Relaxed structures: P42/nmc ZrO2(100) on R-3c AlF3(01-12)

4 cells of ZrO2(100) on 3 of AlF3(01-12), with [001] along [01-1-1]; the film is strained by +0.0% and −3.9% in the plane and +0.7% along its normal. The learned potential PET-MAD placed the film on the substrate, for up to three pairs of terminations. DFT then relaxed up to 6 Å on each side of the interface, with the rest of the substrate held and the rest of the film rigid, and the same atoms of each slab alone.

The strained slab of P42/nmc ZrO2(100) alone (88 O and 44 Zr atoms), relaxed in r2SCAN+rVV10:
132
Lattice="0 4.9969 0 -14.3854 0 0 0 0 32" pbc="T T F"
O -13.301 1.253 6.92
O -9.705 1.253 6.92
O -6.109 1.253 6.92
O -2.512 1.253 6.92
O -13.301 3.668 6.875
O -9.705 3.668 6.875
O -6.109 3.668 6.875
O -2.512 3.668 6.875
Zr -11.503 2.539 7.161
Zr -7.907 2.539 7.161
Zr -4.31 2.539 7.161
Zr -0.714 2.539 7.161
Zr -13.301 0.01 8.537
Zr -9.705 0.01 8.537
Zr -6.109 0.01 8.537
Zr -2.512 0.01 8.537
O -11.503 3.831 8.744
O -7.907 3.831 8.744
O -4.311 3.831 8.744
O -0.714 3.831 8.744
O -11.503 1.318 8.751
O -7.907 1.318 8.751
O -4.31 1.318 8.751
O -0.714 1.318 8.751
O -13.301 0.815 10.542
O -9.705 0.815 10.542
O -6.109 0.815 10.542
O -2.512 0.815 10.542
Zr -11.504 2.317 10.646
Zr -7.907 2.317 10.646
Zr -4.311 2.317 10.646
Zr -0.715 2.317 10.646
O -13.302 3.316 10.628
O -9.706 3.316 10.628
O -6.109 3.316 10.628
O -2.513 3.316 10.628
O -11.503 1.228 12.38
O -7.907 1.228 12.38
O -4.311 1.228 12.38
O -0.714 1.228 12.38
O -11.504 3.723 12.38
O -7.907 3.723 12.38
O -4.311 3.723 12.38
O -0.715 3.723 12.38
Zr -13.302 4.789 12.38
Zr -9.705 4.789 12.38
Zr -6.109 4.789 12.38
Zr -2.513 4.789 12.38
O -13.302 0.85 14.191
O -9.705 0.85 14.191
O -6.109 0.85 14.191
O -2.513 0.85 14.191
Zr -11.504 2.287 14.191
Zr -7.907 2.287 14.191
Zr -4.311 2.287 14.191
Zr -0.715 2.287 14.191
O -13.302 3.352 14.191
O -9.706 3.352 14.191
O -6.109 3.352 14.191
O -2.513 3.352 14.191
O -11.503 1.228 16.002
O -7.907 1.228 16.002
O -4.311 1.228 16.002
O -0.714 1.228 16.002
O -11.504 3.723 16.002
O -7.907 3.723 16.002
O -4.311 3.723 16.002
O -0.715 3.723 16.002
Zr -13.302 4.789 16.002
Zr -9.705 4.789 16.002
Zr -6.109 4.789 16.002
Zr -2.513 4.789 16.002
O -13.302 0.85 17.813
O -9.705 0.85 17.813
O -6.109 0.85 17.813
O -2.513 0.85 17.813
Zr -11.504 2.287 17.812
Zr -7.907 2.287 17.812
Zr -4.311 2.287 17.812
Zr -0.715 2.287 17.812
O -13.302 3.352 17.813
O -9.706 3.352 17.813
O -6.109 3.352 17.813
O -2.513 3.352 17.813
O -11.503 1.228 19.624
O -7.907 1.228 19.624
O -4.311 1.228 19.624
O -0.714 1.228 19.624
O -11.504 3.723 19.624
O -7.907 3.723 19.624
O -4.311 3.723 19.624
O -0.715 3.723 19.624
Zr -13.302 4.789 19.623
Zr -9.705 4.789 19.623
Zr -6.109 4.789 19.623
Zr -2.513 4.789 19.623
Zr -11.501 2.317 21.346
Zr -7.905 2.317 21.346
Zr -4.308 2.317 21.346
Zr -0.712 2.317 21.346
O -13.301 3.307 21.373
O -9.704 3.307 21.373
O -6.108 3.307 21.373
O -2.512 3.307 21.373
O -13.303 0.807 21.459
O -9.706 0.807 21.459
O -6.11 0.807 21.459
O -2.514 0.807 21.459
O -11.504 1.333 23.245
O -7.908 1.333 23.245
O -4.311 1.333 23.245
O -0.715 1.333 23.245
O -11.502 3.844 23.266
O -7.906 3.844 23.266
O -4.309 3.844 23.266
O -0.713 3.844 23.266
Zr -13.301 0.014 23.465
Zr -9.705 0.014 23.465
Zr -6.108 0.014 23.465
Zr -2.512 0.014 23.465
Zr -11.503 2.541 24.839
Zr -7.907 2.541 24.839
Zr -4.311 2.541 24.839
Zr -0.714 2.541 24.839
O -13.302 1.246 25.09
O -9.706 1.246 25.09
O -6.109 1.246 25.09
O -2.513 1.246 25.09
O -13.303 3.656 25.138
O -9.706 3.656 25.138
O -6.11 3.656 25.138
O -2.514 3.656 25.138
